Relaxed surfaces of HfLu3N4 (Pm-3m)

Miller indices refer to the conventional cell with roughly a = 4.7 Å. A slab's termination, or an adsorbate's site, needn't be the most stable one. Unless it was free, the lattice is the bulk crystal's, which may come from another functional.

A (100) slab (3 Hf, 9 Lu and 12 N atoms), relaxed in PBEsol with the first 8 atoms held:
24
Lattice="4.6345 0 0 0 4.6345 0 0 0 26.8262" pbc="T T F"
Hf 0 0 12.254
N 2.317 0 12.254
N 0 2.317 12.254
Lu 2.317 2.317 12.254
N 0 0 14.572
Lu 2.317 0 14.572
Lu 0 2.317 14.572
N 2.317 2.317 14.572
N 2.317 0 7.627
N 0 2.317 7.627
Lu 2.317 2.317 7.641
Hf 0 0 7.782
N 0 0 9.875
N 2.317 2.317 9.889
Lu 2.317 0 9.964
Lu 0 2.317 9.964
Hf 0 0 16.863
N 2.317 0 16.922
N 0 2.317 16.922
Lu 2.317 2.317 16.872
N 0 0 19.046
Lu 2.317 0 19.159
Lu 0 2.317 19.159
N 2.317 2.317 19.212
